Relaxed structures from a DFT study of gaseous CuCl(NCMe); name: (acetonitrile)chlorocopper

They can include metastable forms and fragments. An ion may have rearranged or come apart. Learned potentials proposed many of the starting structures.

The neutral form of CuCl(NCMe) (2 C, 1 Cl, 1 Cu, 3 H and 1 N atoms, singlet), relaxed in ωB97X-D3(BJ):
8
pbc="F F F"
Cu -0.895 -0.702 2.467
Cl -1.577 -1.248 4.37
C 0.576 0.452 -1.588
C 0.093 0.077 -0.266
N -0.285 -0.217 0.772
H 0.693 -0.443 -2.2
H 1.538 0.957 -1.494
H -0.143 1.124 -2.061

The cation of CuCl(NCMe) (2 C, 1 Cl, 1 Cu, 3 H and 1 N atoms, charge +1, doublet), relaxed in ωB97X-D3(BJ):
8
pbc="F F F"
Cu -1.111 -0.59 2.443
Cl -1.413 -1.273 4.347
C 0.613 0.421 -1.575
C 0.051 0.098 -0.278
N -0.393 -0.157 0.745
H 0.905 -0.503 -2.078
H 1.487 1.061 -1.436
H -0.139 0.945 -2.169

The anion of CuCl(NCMe) (2 C, 1 Cl, 1 Cu, 3 H and 1 N atoms, charge -1, doublet), relaxed in ωB97X-D3(BJ):
8
pbc="F F F"
Cu -1.141 -1.506 1.789
Cl -2.07 -2.933 3.087
C 0.74 0.956 -1.175
C 0.125 0.711 0.202
N -0.339 -0.321 0.633
H 0.718 0.046 -1.794
H 1.774 1.292 -1.059
H 0.194 1.756 -1.683

The neutral form of Cu(NCMe) (2 C, 1 Cu, 3 H and 1 N atoms, doublet), relaxed in ωB97X-D3(BJ):
7
pbc="F F F"
Cu 0.436 1.208 -3.305
C -0.134 -0.371 1.011
C 0.047 0.129 -0.347
N 0.189 0.522 -1.413
H -1.067 0.017 1.422
H 0.699 -0.045 1.635
H -0.171 -1.461 0.997

The anion of Cu(NCMe) (2 C, 1 Cu, 3 H and 1 N atoms, charge -1, singlet), relaxed in ωB97X-D3(BJ):
7
pbc="F F F"
Cu 0.479 2.9 -1.93
C -0.023 -0.075 0.067
C -0.195 -1.309 0.836
N -0.33 -2.278 1.441
H -0.981 0.292 -0.3
H 0.624 -0.236 -0.794
H 0.425 0.707 0.679
